Relaxed crystal structures

Y2Mo3O12 (Pbcn), relaxed in PBEsol:
{"group": "Pnca", "cell": {"a": 10.101, "b": 14.037, "c": 10.001}, "sites": [["Y", "8d", 0.4686, 0.383, 0.2495], ["Mo", "4c", 0.25, 0, 0.4738], ["Mo", "8d", 0.1132, 0.3572, 0.3896], ["O", "8d", 0.0853, 0.1395, 0.0637], ["O", "8d", 0.1376, 0.063, 0.3719], ["O", "8d", 0.0211, 0.263, 0.3183], ["O", "8d", 0.3365, 0.4187, 0.0761], ["O", "8d", 0.063, 0.466, 0.3184], ["O", "8d", 0.2836, 0.3405, 0.3582]]}

NaLa6O9 (R-3m), relaxed in r2SCAN:
{"group": "R-3m", "cell": {"a": 3.901, "c": 65.105}, "sites": [["Na", "3b", 0, 0, 0.5], ["La", "6c", 0, 0, 0.3099], ["La", "6c", 0, 0, 0.405], ["La", "6c", 0, 0, 0.2147], ["O", "3a", 0, 0, 0], ["O", "6c", 0, 0, 0.3671], ["O", "6c", 0, 0, 0.272], ["O", "6c", 0, 0, 0.0951], ["O", "6c", 0, 0, 0.4619]]}

KLa6O9 (R-3m), relaxed in r2SCAN:
{"group": "R-3m", "cell": {"a": 3.911, "c": 67.519}, "sites": [["K", "3b", 0, 0, 0.5], ["La", "6c", 0, 0, 0.3108], ["La", "6c", 0, 0, 0.4023], ["La", "6c", 0, 0, 0.2194], ["O", "3a", 0, 0, 0], ["O", "6c", 0, 0, 0.3658], ["O", "6c", 0, 0, 0.2743], ["O", "6c", 0, 0, 0.0914], ["O", "6c", 0, 0, 0.457]]}

CsLa18O27 (C2/m), relaxed in r2SCAN:
{"group": "C2/m", "cell": {"a": 6.737, "b": 11.669, "c": 23.623, "beta": 95.52}, "sites": [["Cs", "2d", 0, 0.5, 0.5], ["La", "4i", 0.6893, 0, 0.0651], ["La", "8j", 0.6883, 0.333, 0.0652], ["La", "4i", 0.4004, 0, 0.1988], ["La", "8j", 0.4006, 0.3334, 0.1995], ["La", "4i", 0.7736, 0, 0.3296], ["La", "8j", 0.7798, 0.3354, 0.3294], ["O", "2a", 0, 0, 0], ["O", "4g", 0, 0.3326, 0], ["O", "4i", 0.3651, 0, 0.0938], ["O", "8j", 0.365, 0.3334, 0.0941], ["O", "4i", 0.728, 0, 0.1704], ["O", "8j", 0.7222, 0.3314, 0.1704], ["O", "4i", 0.1039, 0, 0.2642], ["O", "8j", 0.0817, 0.3408, 0.2642], ["O", "4i", 0.4562, 0, 0.3649], ["O", "8j", 0.4521, 0.3333, 0.3521]]}

CsLa24O36 (C2/m), relaxed in r2SCAN:
{"group": "C2/m", "cell": {"a": 6.756, "b": 11.702, "c": 29.723, "beta": 94.31}, "sites": [["Cs", "2d", 0, 0.5, 0.5], ["La", "4i", 0.3509, 0, 0.0531], ["La", "8j", 0.3508, 0.3334, 0.053], ["La", "4i", 0.719, 0, 0.156], ["La", "8j", 0.7178, 0.3329, 0.156], ["La", "4i", 0.4198, 0, 0.2617], ["La", "8j", 0.42, 0.3333, 0.2623], ["La", "4i", 0.7828, 0, 0.3649], ["La", "8j", 0.7896, 0.3356, 0.365], ["O", "4i", 0.6764, 0, 0.0302], ["O", "8j", 0.6768, 0.3334, 0.0303], ["O", "4i", 0.0337, 0, 0.1045], ["O", "8j", 0.035, 0.333, 0.1045], ["O", "4i", 0.3923, 0, 0.1785], ["O", "8j", 0.3924, 0.3333, 0.1788], ["O", "4i", 0.7501, 0, 0.2393], ["O", "8j", 0.7436, 0.3312, 0.2393], ["O", "4i", 0.1198, 0, 0.3134], ["O", "8j", 0.0955, 0.3414, 0.3134], ["O", "4i", 0.4634, 0, 0.3931], ["O", "8j", 0.4597, 0.3333, 0.3824]]}
